Relaxed crystal structures

LuTe3 (Cmcm), relaxed in r2SCAN+D4:
{"group": "Cmcm", "cell": {"a": 4.229, "b": 25.513, "c": 4.349}, "sites": [["Lu", "4c", 0, 0.1713, 0.25], ["Te", "4c", 0, 0.9255, 0.25], ["Te", "4c", 0, 0.5745, 0.25], ["Te", "4c", 0, 0.2935, 0.25]]}

PtTe (P63mc), relaxed in r2SCAN+D4:
{"group": "P6_3mc", "cell": {"a": 3.94, "c": 14.233}, "sites": [["Pt", "2a", 0, 0, 0.3025], ["Pt", "2b", "1/3", "2/3", 0.6974], ["Te", "2b", "1/3", "2/3", 0.1082], ["Te", "2b", "1/3", "2/3", 0.3906]]}

AlHfTe (P4/nmm), relaxed in r2SCAN+D4:
{"group": "P4/nmm", "origin": 2, "cell": {"a": 3.854, "c": 8.769}, "sites": [["Hf", "2c", 0.25, 0.25, 0.2565], ["Al", "2a", 0.75, 0.25, 0], ["Te", "2c", 0.25, 0.25, 0.6276]]}

HfGeTe (P4/nmm), relaxed in r2SCAN+D4:
{"group": "P4/nmm", "origin": 2, "cell": {"a": 3.722, "c": 10.051}, "sites": [["Hf", "2c", 0.25, 0.25, 0.2111], ["Ge", "2a", 0.75, 0.25, 0], ["Te", "2c", 0.25, 0.25, 0.6565]]}

TiSiTe (P4/nmm), relaxed in r2SCAN+D4:
{"group": "P4/nmm", "origin": 2, "cell": {"a": 3.537, "c": 9.74}, "sites": [["Ti", "2c", 0.25, 0.25, 0.2043], ["Si", "2a", 0.75, 0.25, 0], ["Te", "2c", 0.25, 0.25, 0.6626]]}

NbSiTe (P4/nmm), relaxed in r2SCAN+rVV10:
{"group": "P4/nmm", "origin": 2, "cell": {"a": 3.534, "c": 10.098}, "sites": [["Nb", "2c", 0.25, 0.25, 0.1948], ["Si", "2a", 0.75, 0.25, 0], ["Te", "2c", 0.25, 0.25, 0.6635]]}

TiNbSi2Te2 (P4mm), relaxed in r2SCAN+rVV10:
{"group": "P4mm", "cell": {"a": 3.537, "c": 9.904}, "sites": [["Si", "2c", 0.5, 0, 0], ["Ti", "1a", 0, 0, 0.1989], ["Te", "1b", 0.5, 0.5, 0.3324], ["Nb", "1b", 0.5, 0.5, 0.7999], ["Te", "1a", 0, 0, 0.6569]]}

HfTiSi2Te2 (P4mm), relaxed in r2SCAN+D4:
{"group": "P4mm", "cell": {"a": 3.589, "c": 9.967}, "sites": [["Si", "2c", 0.5, 0, 0], ["Ti", "1a", 0, 0, 0.1979], ["Te", "1b", 0.5, 0.5, 0.3253], ["Hf", "1b", 0.5, 0.5, 0.788], ["Te", "1a", 0, 0, 0.6459]]}
